Relaxed structures: amorphous Ge18As12Se45S25

A learned potential made each cell by melting and quenching, and DFT then relaxed it at 0 K.

A cell of the glass, with its volume free (12 As, 18 Ge, 25 S and 45 Se atoms), relaxed in r2SCAN+rVV10:
100
Lattice="14.261 0 0 0 14.261 0 0 0 14.261" pbc="T T T"
Se 7.856 1.478 0.094
Se 11.124 0.236 0.152
S 4.144 2.185 0.448
Ge 13.9 4.498 0.534
Ge 7.515 13.484 0.783
Se 1.922 5.043 0.968
Se 5.251 12.854 1.047
Se 1.063 13.469 0.972
Ge 6.162 2.447 1.43
As 0.696 11.134 1.516
Se 6.812 4.732 1.719
S 4.939 7.928 1.653
As 2.687 8.43 1.859
S 2.808 10.665 2.221
Se 11.937 13.669 2.215
S 13.978 0.166 2.447
Se 10.136 6.071 2.358
S 13.114 3.854 2.549
S 8.316 9.647 2.81
Se 8.58 13.05 2.842
Se 9.868 2.375 3.099
Ge 8.648 4.403 3.246
S 13.33 7.623 3.245
As 10.483 9.176 3.397
Ge 12.197 5.666 3.508
Se 5.902 1.521 3.592
Ge 8.17 0.902 3.838
Se 2.867 7.648 4.173
Se 11.182 11.289 4.442
Se 6.28 7.203 4.531
Ge 0.664 8.16 4.815
Se 1.262 4.318 4.876
Ge 7.879 8.916 4.87
S 0.405 10.388 4.985
As 6.043 11.875 5.043
S 9.905 8.148 5.388
Se 8.298 4.228 5.596
Se 12.7 1.489 5.708
Se 11.794 5.158 5.755
S 3.977 11.327 5.84
S 8.427 0.214 5.961
As 12.632 10.176 5.989
Se 1.543 13.995 5.966
Ge 13.595 3.642 6.125
Se 4.781 4.349 6.24
S 7.454 10.589 6.29
As 6.685 5.79 6.427
Se 6.356 13.873 6.448
Ge 1.514 5.507 6.911
S 0.402 7.466 6.905
As 3.434 13.053 7.184
Se 12.524 12.028 7.553
Se 3.695 5.792 7.764
Ge 0.291 13.218 7.801
As 11.847 0.896 7.898
Se 0.152 4.152 8.297
Se 6.969 2.153 8.521
Se 8.837 6.616 8.559
S 9.722 10.136 8.715
Se 11.093 3.039 8.833
S 8.966 13.16 8.763
Se 11.133 6.864 8.938
Se 2.01 12.001 8.871
S 13.789 0.658 9.066
Se 6.081 10.815 9.089
Se 3.37 2.212 9.501
Se 8.405 0.676 9.881
Se 5.541 3.203 9.955
As 8.278 11.343 9.986
Ge 10.831 8.863 10.204
S 6.005 7.45 10.512
Se 13.126 9.104 10.764
As 4.433 13.347 10.75
S 11.095 2.332 10.922
Ge 8.136 6.808 10.856
Se 11.264 12.716 11.102
Se 4.997 11.004 11.171
S 1.727 4.509 11.304
S 2.256 2.495 11.351
As 13 3.489 11.433
Se 8.387 4.609 11.801
Se 13.517 12.798 11.756
S 5.938 0.268 12.01
Se 9.418 8.415 12.078
As 11.703 5.556 12.164
S 2.819 7.539 12.291
Se 2.695 13.615 12.44
Ge 5.026 7.226 12.498
Ge 13.383 10.601 12.608
Ge 2.769 5.427 13.056
S 4.979 5.082 13.163
S 9.916 4.8 13.365
Ge 10.576 12.439 13.38
Se 8.274 11.903 13.474
Se 13.6 2.52 13.551
Se 1.188 10.142 13.622
Ge 4.522 0.191 13.71
S 12.965 6.296 13.857
Se 5.766 8.84 14.103
Se 11.66 10.494 14.237

A cell of the glass, with its volume free (12 As, 18 Ge, 25 S and 45 Se atoms), relaxed in r2SCAN+rVV10:
100
Lattice="14.4422 0 0 0 14.4422 0 0 0 14.4422" pbc="T T T"
As 7.223 6.954 0.298
Ge 4.636 4.202 0.443
Se 4.856 6.533 0.574
Se 9.358 14.278 0.803
As 1.575 2.164 0.851
Se 14.214 10.497 0.904
S 6.723 11.858 0.9
S 10.96 8.573 1.044
S 6.066 2.706 1.339
S 3.804 9.782 1.317
Se 2.49 4.293 1.459
Se 7.09 13.988 1.55
Se 12.466 11.788 1.789
Se 7.672 8.469 2.137
Ge 4.893 11.554 2.19
Se 10.348 1.286 2.346
Se 3.741 13.652 2.27
S 1.18 7.507 2.577
Se 10.569 5.7 2.849
Ge 11.363 9.935 2.841
Se 13.961 14.393 2.885
Se 0.542 2.081 3.033
Ge 2.754 8.979 3.166
Se 6.966 5.168 3.329
Ge 8.623 6.868 3.588
Se 9.344 10.827 3.743
Se 11.845 0.214 3.84
Se 1.706 10.88 4.122
As 4.94 14.211 4.349
Se 4.391 2.189 4.387
As 8.023 3.335 4.403
S 4.23 7.8 4.374
S 12.338 8.751 4.365
Se 5.702 11.116 4.358
As 0.309 6.64 4.517
Se 10.332 4.176 4.601
Se 1.839 4.778 4.936
Ge 3.585 11.451 5.425
S 8.714 7.525 5.714
Ge 9.54 9.638 5.812
S 3.433 13.604 5.958
S 0.398 1.749 6.207
Se 0.948 8.015 6.366
Ge 3.335 8.039 6.398
S 3.948 2.384 6.537
Se 11.783 9.903 6.547
Se 7.329 4.208 6.58
Se 10.187 13.447 6.677
S 6.976 0.436 6.83
Ge 0.689 3.893 6.806
As 9.16 1.102 6.997
Se 12.919 4.726 7.215
Ge 6.023 2.388 7.349
Se 7.932 10.498 7.33
Se 3.813 10.158 7.36
S 14.195 13.236 7.553
Se 4.635 6.535 7.698
As 0.808 0.723 8.171
As 9.268 12.127 8.517
S 1.837 3.842 8.76
Se 9.081 4.991 8.823
S 0.086 10.029 8.876
Se 11.232 10.915 8.891
Se 9.416 1.128 9.403
Ge 13.229 5.492 9.429
S 12.307 7.518 9.435
Ge 0.395 12.177 9.402
Se 13.457 1.62 9.538
S 2.619 12.295 9.464
Se 5.802 2.917 9.641
Se 1.141 5.646 9.807
Ge 8.153 3.037 9.912
As 4.076 7.273 9.951
S 5.469 13.71 10.017
Se 5.064 9.507 10.243
Se 8.879 8.467 10.292
S 0.804 9.14 10.581
S 12.143 4.306 11.049
As 10.085 5.171 11.008
S 5.803 6.22 11.018
Ge 3.454 13.6 11.034
Ge 6.715 8.236 11.303
Ge 13.236 8.403 11.291
Ge 14.428 0.572 11.411
Se 13.939 12.707 11.513
Se 2.316 1.162 11.576
As 6.196 12.308 11.613
Se 9.846 7.311 12.073
Se 8.796 3.518 12.163
Se 11.869 10.111 12.17
S 6.934 1.111 12.511
S 7.757 13.715 12.59
S 4.621 3.194 12.909
S 4.31 12.597 12.86
Se 13.699 7.143 13.247
Se 13.224 1.263 13.338
Se 6.968 9.013 13.519
Se 14.39 3.217 13.86
As 5.292 1.298 14.119
Ge 12.688 9.101 14.193

A cell of the glass, with its volume free (12 As, 18 Ge, 25 S and 45 Se atoms), relaxed in r2SCAN+rVV10:
100
Lattice="14.4516 0 0 0 14.4516 0 0 0 14.4516" pbc="T T T"
Ge 5.522 12.314 0.012
Se 3.19 6.158 0.067
Se 2.59 2.021 0.156
Ge 12.863 10.496 0.389
S 5.648 0.038 0.489
Se 7.878 7.163 0.96
Se 11.319 8.799 1.027
Se 9.429 0.315 1.354
Se 12.314 4.97 1.357
Ge 11.734 2.668 1.577
Se 4.707 10.771 1.634
Se 1.728 5.158 1.655
As 6.573 5.272 1.752
S 9.676 2.335 2.346
S 13.241 11.336 2.454
Se 4.849 6.755 2.639
S 13.286 1.498 2.758
Se 4.263 2.433 2.807
As 9.353 7.132 2.867
Se 7.991 13.834 2.931
Ge 12.269 9.394 3.12
S 0.021 2.993 3.473
As 1.178 9.304 3.575
S 13.813 7.989 3.906
Se 8.719 9.242 3.862
S 2.651 13.621 4.134
Se 5.52 3.748 4.349
Se 8.117 5.554 4.307
As 9.719 12.803 4.274
S 4.328 5.531 4.509
Ge 3.746 1.05 4.603
Se 11.558 4.607 4.696
S 2.582 7.996 4.866
Se 10.785 9.336 4.963
Se 0.953 10.923 5.393
Se 5.734 0.045 5.451
As 13.522 3.462 5.51
S 4.8 10.821 5.457
Se 0.645 5.263 5.687
Se 10.456 0.144 5.768
Ge 4.051 12.876 5.757
S 8.32 11.948 5.861
Ge 2.896 9.813 6.109
Se 14.169 14.268 6.117
S 2.693 2.199 6.245
Se 8.885 6.275 6.405
As 10.242 4.307 6.71
Ge 1.696 0.494 7.276
Ge 9.15 13.421 7.35
Se 3.021 13.083 7.888
S 13.459 13.111 7.861
As 0.321 5.575 8.031
S 5.942 4.864 8.051
S 11.934 1.813 8.214
S 11.572 5.325 8.256
S 2.503 6.135 8.345
Se 14.058 7.938 8.277
S 3.256 9.639 8.292
Se 7.489 0.236 8.456
Se 6.677 8.711 8.784
Ge 1.815 8.124 9.051
Ge 13.402 0.437 9.206
S 1.005 1.343 9.243
Se 10.081 12.346 9.262
Ge 6.506 6.467 9.514
As 8.978 8.435 9.508
Ge 11.743 3.545 9.619
As 4.483 4.021 9.599
S 6.119 2.577 10.187
S 8.611 6.312 10.237
Ge 8.152 13.339 10.297
Se 6.343 11.821 10.472
S 0.41 11.649 10.924
Se 9.884 3.161 11.018
Se 4.791 5.971 11.055
S 12.566 0.115 11.229
Se 13.424 3.899 11.241
Se 2.05 8.518 11.387
Se 5.032 1.108 11.453
Se 9.271 9.533 11.675
As 14.358 9.552 11.756
Ge 7.156 10.411 12.212
Ge 13.641 12.917 12.299
Se 8.73 14.441 12.336
Ge 11.534 3.479 12.677
Se 1.792 5.227 12.743
Se 5.692 8.648 12.827
Se 1.926 0.616 12.903
Se 3.801 11.873 12.898
Ge 6.701 0.984 13.163
Se 11.756 11.822 13.244
Se 7.585 3.087 13.774
S 11.907 1.718 13.993
Se 10.805 5.279 14.024
As 3.852 9.755 14.029
Se 0.488 9.653 14.103
S 7.6 11.572 14.058
Se 0.419 13.686 14.143
Se 5.565 4.434 14.183
As 0.848 3.714 14.36

A cell of the glass, with its volume free (12 As, 18 Ge, 25 S and 45 Se atoms), relaxed in r2SCAN+rVV10:
100
Lattice="14.2455 0 0 0 14.2455 0 0 0 14.2455" pbc="T T T"
Ge 2.219 1.861 0.483
Se 12.631 2.875 0.544
Se 7.576 3.902 0.503
Se 4.504 5.105 0.487
S 10.153 13.358 0.469
Se 9.007 2.062 0.619
Se 0.249 8.141 0.584
Se 0.962 14.097 0.681
Ge 0.657 10.475 0.88
Se 4.446 1.484 1.241
Ge 3.456 8.655 1.194
S 2.75 10.738 1.609
Se 1.485 3.66 1.91
S 12.298 5.992 1.886
S 1.811 7.318 1.917
As 11.243 3.995 2.163
Ge 8.905 12.802 2.232
Se 8.597 7.109 2.286
Se 7.688 10.794 2.269
S 13.573 11.626 2.256
S 5.31 8.363 2.381
Se 7.759 4.941 2.592
S 7.154 14.131 2.594
S 10.944 9.406 2.703
Se 3.765 0.256 3.121
Ge 10.848 7.193 3.083
As 6.12 12.266 3.41
Ge 12.808 10.118 3.71
S 10.362 12.891 3.93
S 12.402 3.388 4.02
S 14.051 8.311 4.098
S 0.496 1.017 4.42
Ge 4.724 7.993 4.529
Se 3.767 5.83 4.74
As 2.665 1.701 4.755
Se 11.128 1.803 4.845
Se 0.273 5.355 5.319
Se 6.966 8.261 5.281
Se 10.954 6.579 5.378
Se 3.422 9.774 5.429
Se 6.727 2.4 5.567
S 0.636 11.526 5.637
S 12.834 11.242 5.684
Ge 9.191 12.053 5.666
Se 6.862 12.397 5.743
S 8.366 3.868 5.824
As 13.195 7.311 5.948
Se 9.813 9.757 5.97
Ge 0.816 13.74 6.011
As 2.109 6.469 6.403
Se 3.124 14.177 6.377
Se 10.042 2.777 6.711
Se 5.084 3.206 7.037
As 6.706 8.752 7.582
As 4.289 9.525 7.706
Se 10.141 12.861 7.698
Se 13.25 3.795 7.817
S 1.124 3.165 7.854
Se 13.691 14.183 7.899
Se 6.526 6.428 8.066
Ge 10.338 10.535 8.145
Se 2.339 4.934 8.329
S 12.375 9.797 8.721
Se 4.652 11.615 8.839
S 7.152 0.467 8.865
Ge 5.991 2.349 9.085
Se 3.04 8.253 9.078
Se 10.775 6.394 9.362
As 1.322 13.845 9.373
Se 1.025 11.447 9.524
S 8.874 9.823 9.661
Se 12.245 2.84 9.77
Se 7.58 3.726 10.191
Ge 12.065 8.186 10.235
Ge 6.344 5.745 10.348
Se 0.004 7.299 10.504
Se 4.362 1.502 10.601
As 5.883 13.892 10.606
As 3.061 10.925 10.655
Ge 11.732 4.855 10.911
S 4.219 5.443 11.02
Se 11.427 12.337 11.191
S 9.825 13.855 11.173
Se 0.076 0.37 11.304
Ge 9.945 10.5 11.519
S 13.459 5.87 11.996
S 3.35 12.829 12.049
S 7.029 6.903 12.145
Se 11.241 8.747 12.41
Se 10.093 4.57 12.602
Se 6.858 0.444 12.736
Se 1.937 3.028 12.717
S 8.217 11.038 12.821
Ge 1.255 13.187 12.768
Ge 4.927 6.496 12.872
Se 0.242 11.037 12.867
Ge 8.687 13.227 12.976
Se 3.859 8.606 13.119
As 10.853 2.386 13.273
As 2.095 4.955 14.201

A cell of the glass, with its volume free (12 As, 18 Ge, 25 S and 45 Se atoms), relaxed in r2SCAN+rVV10:
100
Lattice="14.2893 0 0 0 14.2893 0 0 0 14.2893" pbc="T T T"
Se 0.433 6.225 0.048
As 12.508 7.137 0.336
Se 8.842 11.381 0.448
Ge 1.892 7.993 0.547
Se 6.908 7.816 0.664
As 3.473 0.782 0.964
Se 12.942 14.179 0.962
Se 11.005 11.012 1.426
Se 5.054 13.329 1.477
Se 6.702 2.526 1.818
Ge 7.838 9.676 1.778
S 12.547 3.255 2.034
As 1.873 10.758 2.029
S 9.231 4.911 2.535
S 12.229 6.911 2.592
Se 9.94 0.989 2.671
S 2.256 8.611 2.682
Ge 6.31 0.455 2.886
Ge 11.386 4.905 3
S 6.278 10.761 2.999
Se 13.87 10.959 3.002
Ge 13.728 13.341 2.991
Ge 8.562 2.882 3.232
Se 9.333 8.707 3.349
S 1.494 14.195 3.312
Se 1.212 4.942 3.633
Se 8.387 13.803 3.642
As 13.641 3.019 4.024
As 2.771 3.014 4.09
S 5.708 9.233 4.236
Se 4.644 4.372 4.622
S 5.054 0.668 4.738
Se 12.504 0.037 4.808
Ge 7.711 8.696 5.093
Se 12.018 4.299 5.23
S 13.844 7.807 5.171
Se 8.144 2.871 5.537
As 1.818 14.106 5.551
Ge 1.129 6.329 5.707
Ge 5.771 2.576 5.759
S 7.212 6.675 5.9
Se 1.744 2.188 6.136
S 14.006 13.549 6.243
Se 3.205 7.263 6.298
S 12.089 10.524 6.279
Se 8.334 10.323 6.722
Se 1.561 10.718 6.697
Ge 13.922 9.312 6.817
S 10.576 7.318 6.968
Ge 10.452 9.497 7.427
Se 0.816 5.039 7.628
As 3.34 5.192 7.63
Ge 8.558 6.592 7.675
Se 9.311 13.427 7.682
S 5.22 2.5 7.813
Se 11.731 1.969 7.896
Se 7.405 0.705 8.09
Se 5.071 9.517 8.196
Se 8.532 4.373 8.459
Ge 2.991 10.533 8.626
S 13.747 8.261 8.744
Se 3.839 12.725 8.912
Se 11.095 14.181 8.893
As 5.991 11.559 9.101
Se 13.793 12.056 9.342
S 7.719 7.586 9.502
S 10.414 10.252 9.543
Se 3.896 6.433 9.636
S 11.881 3.236 9.682
Se 11.337 6.454 10.231
Ge 0.073 9.907 10.158
Se 7.609 1.23 10.323
As 13.918 2.451 10.302
Ge 7.442 5.486 10.256
S 2.243 9.603 10.519
Se 2.819 1.443 10.575
Se 0.852 4.465 10.719
Se 5.2 4.901 10.819
Ge 11.168 8.696 10.955
Se 13.554 13.307 11.331
Se 6.53 10.813 11.411
S 6.501 13.926 11.373
S 5.635 8.805 11.665
Ge 4.4 0.283 11.923
As 2.509 3.36 12.07
Se 13.164 9.364 12.104
S 8.352 4.857 12.217
Ge 10.136 6.172 12.258
Se 11.433 12.881 12.332
Se 13.364 1.912 12.65
S 3.605 12.634 12.733
Se 9.635 8.432 12.763
S 4.641 1.778 13.593
Se 3.736 7.02 13.737
Se 0.944 2.722 13.809
Se 11.576 5.087 13.8
As 5.1 8.999 13.852
Se 2.033 13.613 13.928
S 1.475 10.095 14.174
As 12.649 11.965 14.195

A cell of the glass, with its volume free (12 As, 18 Ge, 25 S and 45 Se atoms), relaxed in r2SCAN+rVV10:
100
Lattice="14.2928 0 0 0 14.2928 0 0 0 14.2928" pbc="T T T"
Se 1.131 0.669 0.029
Se 5.563 1.465 0.099
Se 0.812 10.609 0.092
Se 0.61 6.847 0.834
Se 5.875 7.946 0.813
Ge 13.323 0.599 1.159
Se 4.23 6.301 1.236
As 13.75 8.962 1.254
Se 4.413 11.929 1.401
Se 12.274 12.814 1.597
As 0.21 3.679 1.844
Se 8.402 13.218 1.859
Ge 6.814 2.069 2.018
S 11.646 6.321 2.018
Ge 2.279 11.043 1.951
Ge 5.02 9.728 2.148
Se 7.319 4.354 2.294
S 8.782 1.019 2.369
S 10.4 10.035 2.522
Se 2.436 3.782 2.75
S 2.956 9.096 2.817
S 13.697 1.873 2.942
Ge 10.619 7.901 3.203
Se 1.047 12.27 3.506
S 6.608 10.408 3.553
Se 5.438 1.838 3.939
Se 8.535 7.005 3.916
As 2.053 5.818 4.021
As 6.567 3.886 4.581
Ge 10.932 10.422 4.71
Ge 7.584 8.928 4.93
Se 12.109 8.355 4.975
Se 0.048 5.208 5.298
Se 12.451 12.14 5.252
Se 8.499 2.817 5.595
Ge 1.901 11.462 5.61
S 3.462 5.273 5.749
As 4.136 8.712 5.734
Se 8.928 10.625 5.908
Se 4.198 11.156 5.895
Se 0.885 9.303 6.009
As 10.743 5.457 6.532
Se 12.53 1.305 6.651
Se 6.179 13.97 6.705
Se 6.265 8.258 6.799
Se 1.284 13.379 6.836
Ge 1.669 4.521 6.881
Ge 11.576 13.489 7.021
S 9.385 13.807 6.955
S 8.825 4.404 7.093
S 1.692 2.328 7.161
Se 2.496 8.456 7.494
Se 5.031 1.436 7.731
Se 9.84 7.293 7.797
Se 12.305 4.482 8.185
Se 11.752 8.668 8.172
As 11.168 2.383 8.361
S 6.468 12.548 8.371
Se 5.725 4.532 8.839
Ge 8.689 12.691 8.791
As 2.595 12.92 8.822
S 1.668 5.474 8.927
S 12.204 12.468 8.901
As 6.835 2.39 9.051
As 2.466 2.334 9.339
Se 8.855 10.333 9.259
S 1.237 11.229 9.49
S 4.513 9.336 9.739
Se 1.458 0.304 10.158
Se 0.784 3.861 10.168
S 7.298 7.656 10.325
Se 11.99 8.773 10.43
Se 12.249 1.791 10.465
S 9.067 4.604 10.452
Ge 11.471 13.844 10.501
Ge 6.996 5.472 10.59
S 9.214 13.938 10.583
Ge 2.622 10.018 10.754
S 6.053 1.517 11.019
Se 10.048 10.146 11.187
Se 1.151 8.205 11.295
As 5.609 8.523 11.554
Se 5.42 12.003 11.819
Se 2.678 6.598 12.085
S 12.368 12.765 12.23
S 6.756 10.378 12.4
Ge 9.587 4.718 12.627
Se 5.939 4.98 12.673
Se 3.343 11.255 12.667
Ge 6.737 2.727 12.767
S 11.788 5.016 12.982
S 8.868 2.764 13.467
Se 8.839 6.697 13.721
Se 12.132 8.939 13.715
Se 8.836 13.137 13.832
Ge 11.171 13.593 13.937
S 11.743 1.464 14.121
S 0.734 2.816 14.068
Ge 11.154 6.825 14.167
As 2.685 7.69 14.253
